Relaxed surfaces of HoNi4Zn8 (I4/mmm)

Miller indices refer to the conventional cell with roughly a = 8.5 Å, c = 4.9 Å. A slab's termination, or an adsorbate's site, needn't be the most stable one. Unless it was free, the lattice is the bulk crystal's, which may come from another functional.

A (100) slab (3 Ho, 12 Ni and 24 Zn atoms), relaxed in r2SCAN with the first 13 atoms held:
39
Lattice="4.9786 0 0 0 8.44 0 0 0 26.673" pbc="T T F"
Ho 0 0 11.89
Zn 2.489 1.884 11.89
Zn 0 2.893 11.89
Zn 0 5.547 11.89
Zn 2.489 6.556 11.89
Zn 2.489 4.22 13.217
Zn 2.489 0 13.774
Ni 1.245 2.11 14
Ni 3.734 2.11 14
Ni 1.245 6.33 14
Ni 3.734 6.33 14
Zn 0 4.22 14.226
Zn 0 0 14.783
Zn 0 2.378 7.657
Ho 2.489 4.22 7.679
Zn 0 6.062 7.657
Zn 2.489 1.294 7.78
Zn 2.489 7.146 7.78
Zn 0 0 8.931
Zn 0 4.22 9.564
Ni 1.238 2.11 9.793
Ni 3.74 2.11 9.793
Ni 1.238 6.33 9.793
Ni 3.74 6.33 9.793
Zn 2.489 0 10.097
Zn 2.489 4.22 10.549
Zn 2.489 1.316 16.048
Zn 2.489 7.124 16.048
Zn 0 2.313 16.079
Zn 0 6.127 16.079
Ho 2.489 4.22 16.215
Ni 1.287 2.165 18.068
Ni 3.692 2.165 18.068
Ni 1.287 6.275 18.068
Ni 3.692 6.275 18.068
Zn 0 0 18.158
Zn 0 4.22 18.23
Zn 2.489 0 18.394
Zn 2.489 4.22 18.994

A (110) slab (4 Ho, 16 Ni and 32 Zn atoms), relaxed in r2SCAN:
52
Lattice="4.9786 0 0 0 11.9359 0 0 0 27.2759" pbc="T T F"
Ni 1.165 0 8.05
Ni 3.813 0 8.05
Zn 0 2.161 8.588
Zn 0 9.775 8.588
Zn 2.489 3.887 8.709
Zn 2.489 8.049 8.709
Zn 0 4.726 9.275
Zn 0 7.21 9.275
Zn 2.489 1.411 9.356
Zn 2.489 10.525 9.356
Ho 0 0 10.522
Ni 1.23 3.047 10.662
Ni 3.748 3.047 10.662
Ho 2.489 5.968 10.685
Ni 1.23 8.889 10.662
Ni 3.748 8.889 10.662
Zn 2.489 1.363 11.961
Zn 0 4.662 12.032
Zn 0 7.274 12.032
Zn 2.489 10.573 11.961
Zn 0 2.029 12.66
Zn 2.489 3.933 12.73
Zn 2.489 8.003 12.73
Zn 0 9.907 12.66
Ni 1.259 0 13.594
Ni 3.72 0 13.594
Ni 1.259 5.968 13.682
Ni 3.72 5.968 13.682
Zn 2.489 2.035 14.546
Zn 2.489 9.901 14.546
Zn 0 3.939 14.616
Zn 0 7.997 14.616
Zn 0 1.306 15.244
Zn 0 10.63 15.244
Zn 2.489 4.605 15.315
Zn 2.489 7.331 15.315
Ho 2.489 0 16.591
Ni 1.23 2.921 16.614
Ni 3.748 2.921 16.614
Ni 1.23 9.015 16.614
Ni 3.748 9.015 16.614
Ho 0 5.968 16.754
Zn 2.489 4.557 17.92
Zn 2.489 7.379 17.92
Zn 0 1.242 18.001
Zn 0 10.694 18.001
Zn 2.489 2.081 18.567
Zn 2.489 9.855 18.567
Zn 0 3.807 18.688
Zn 0 8.129 18.688
Ni 1.165 5.968 19.226
Ni 3.813 5.968 19.226

A (101) slab (3 Ho, 12 Ni and 24 Zn atoms), relaxed in r2SCAN with the first 13 atoms held:
39
Lattice="6.4663 0 0 0.9583 6.3949 0 0 0 27.0177" pbc="T T F"
Zn 2.662 0.541 11.958
Ni 5.029 1.547 11.958
Zn 0.93 2.552 11.958
Ni 2.275 4.744 11.958
Ho 5.508 4.744 11.958
Zn 3.32 2.86 13.145
Zn 7.396 6.37 13.428
Ni 4.071 0.721 14.102
Zn 5.779 2.491 14.102
Ni 1.317 3.919 14.102
Zn 3.32 5.346 14.102
Zn 1.703 1.467 14.776
Zn 5.779 4.978 15.06
Ni 3.256 0.02 7.745
Zn 4.484 2.158 7.728
Ni 0.502 3.217 7.745
Zn 2.799 4.114 7.728
Ho 7.304 6.291 7.701
Zn 5.177 4.459 8.757
Zn 1.902 1.639 8.973
Ni 5.991 2.356 9.796
Ni 3.218 5.575 9.796
Zn 4.286 0.571 9.852
Zn 1.2 4.154 9.852
Zn 3.605 3.105 10.5
Zn 0.291 0.251 10.762
Zn 5.505 0.892 16.153
Zn 1.698 5.312 16.153
Ho 3.596 3.097 16.283
Ni 6.836 3.103 16.266
Ni 4.081 6.3 16.266
Zn 1.451 1.25 17.52
Zn 5.464 4.706 17.828
Ni 5.711 2.227 18.226
Ni 3.049 5.318 18.226
Zn 3.86 0.727 18.466
Zn 1.291 3.71 18.466
Zn 7.284 6.274 18.867
Zn 3.756 3.235 19.207

A (310) slab (4 Ho, 16 Ni and 32 Zn atoms), relaxed in r2SCAN with the first 21 atoms held:
52
Lattice="4.9786 0 0 2.4893 13.3448 0 0 0 26.0493" pbc="T T F"
Zn 2.489 2.593 11.212
Zn 2.489 10.08 11.245
Zn 4.979 3.55 11.531
Zn 4.979 0.915 12.051
Ho 2.489 5.338 12.127
Ni 3.734 12.01 12.127
Ni 6.223 12.01 12.127
Zn 4.979 9.761 12.202
Zn 4.979 7.125 12.722
Zn 2.489 0.596 13.008
Zn 2.489 8.082 13.041
Ni 1.245 2.669 13.461
Ni 3.734 2.669 13.461
Zn 4.979 4.742 13.914
Zn 2.489 10.6 13.881
Zn 4.979 11.557 14.2
Zn 4.979 8.922 14.72
Ho 0 0 14.795
Ni 1.245 6.672 14.795
Ni 3.734 6.672 14.795
Zn 2.489 4.423 14.871
Zn 2.489 11.335 7.758
Ni 3.772 13.304 8.337
Ni 6.185 13.304 8.337
Zn 2.489 2.107 8.584
Zn 4.979 7.969 8.703
Zn 4.979 2.07 8.818
Zn 2.489 8.954 8.798
Zn 2.489 6.245 9.356
Ho 4.979 10.806 9.381
Ni 1.297 4.028 9.597
Ni 3.682 4.028 9.597
Zn 2.489 12.495 10.139
Zn 4.979 5.918 10.297
Zn 2.489 0.112 10.466
Ni 3.718 7.987 10.786
Ni 6.239 7.987 10.786
Zn 2.489 1.737 15.293
Zn 4.979 2.802 15.718
Zn 2.489 8.555 15.728
Ni 3.724 10.665 16.11
Ni 6.233 10.665 16.11
Zn 4.979 5.206 16.546
Zn 4.979 12.702 16.629
Zn 2.489 6.108 16.936
Ni 1.178 1.255 17.196
Ni 3.801 1.255 17.196
Zn 2.489 3.404 17.333
Ho 4.979 7.954 17.424
Zn 2.489 12.411 17.535
Zn 2.489 9.748 18.082
Zn 4.979 10.664 18.251

A (100) slab (6 Ho, 24 Ni and 48 Zn atoms), relaxed in r2SCAN:
78
Lattice="4.9786 0 0 0 16.8799 0 0 0 28" pbc="T T F"
Zn 0 10.822 7.594
Ho 2.489 12.685 7.582
Zn 2.489 9.864 7.716
Zn 0 14.554 7.657
Zn 2.489 15.511 7.805
Zn 0 8.376 8.894
Zn 0 0.083 9.01
Zn 0 12.67 9.495
Zn 0 4.213 9.621
Ni 1.236 10.513 9.738
Ni 3.742 10.513 9.738
Ni 1.236 14.82 9.808
Ni 3.742 14.82 9.808
Zn 2.489 4.223 9.899
Ni 1.193 6.365 9.924
Ni 3.785 6.365 9.924
Zn 2.489 8.386 9.868
Zn 2.489 0.062 9.982
Ni 1.198 2.085 10.002
Ni 3.781 2.085 10.002
Zn 2.489 12.663 10.47
Ho 0 8.392 11.731
Zn 2.489 10.315 11.822
Zn 0 11.319 11.818
Ho 0 0.045 11.869
Zn 2.489 6.49 11.912
Zn 0 14.001 11.876
Zn 2.489 15.004 11.902
Zn 2.489 1.932 11.996
Zn 0 2.921 12.025
Zn 0 5.514 11.962
Zn 2.489 12.658 13.186
Zn 2.489 4.217 13.347
Zn 2.489 8.436 13.695
Zn 2.489 0.003 13.82
Ni 1.243 10.548 13.925
Ni 3.736 10.548 13.925
Ni 1.245 6.33 14
Ni 3.734 6.33 14
Ni 1.245 14.77 14
Ni 3.734 14.77 14
Ni 1.247 2.112 14.075
Ni 3.732 2.112 14.075
Zn 0 12.657 14.18
Zn 0 4.224 14.305
Zn 0 8.443 14.653
Zn 0 0.002 14.814
Zn 2.489 7.146 16.038
Zn 2.489 9.739 15.975
Zn 0 10.728 16.004
Zn 0 6.17 16.088
Ho 2.489 12.615 16.131
Zn 0 14.536 16.098
Zn 2.489 15.539 16.124
Zn 2.489 1.341 16.182
Zn 0 2.345 16.178
Ho 2.489 4.268 16.269
Zn 0 16.877 17.53
Ni 1.292 10.575 17.998
Ni 3.687 10.575 17.998
Zn 0 12.598 18.018
Zn 0 4.274 18.132
Ni 1.296 6.295 18.076
Ni 3.683 6.295 18.076
Zn 0 8.437 18.1
Ni 1.253 14.72 18.191
Ni 3.725 14.72 18.191
Ni 1.253 2.147 18.262
Ni 3.726 2.147 18.262
Zn 2.489 8.447 18.379
Zn 2.489 16.87 18.505
Zn 2.489 12.577 18.99
Zn 2.489 4.284 19.106
Zn 0 14.029 20.195
Zn 0 2.796 20.284
Zn 2.489 14.986 20.343
Zn 2.489 1.838 20.406
Ho 0 16.855 20.418
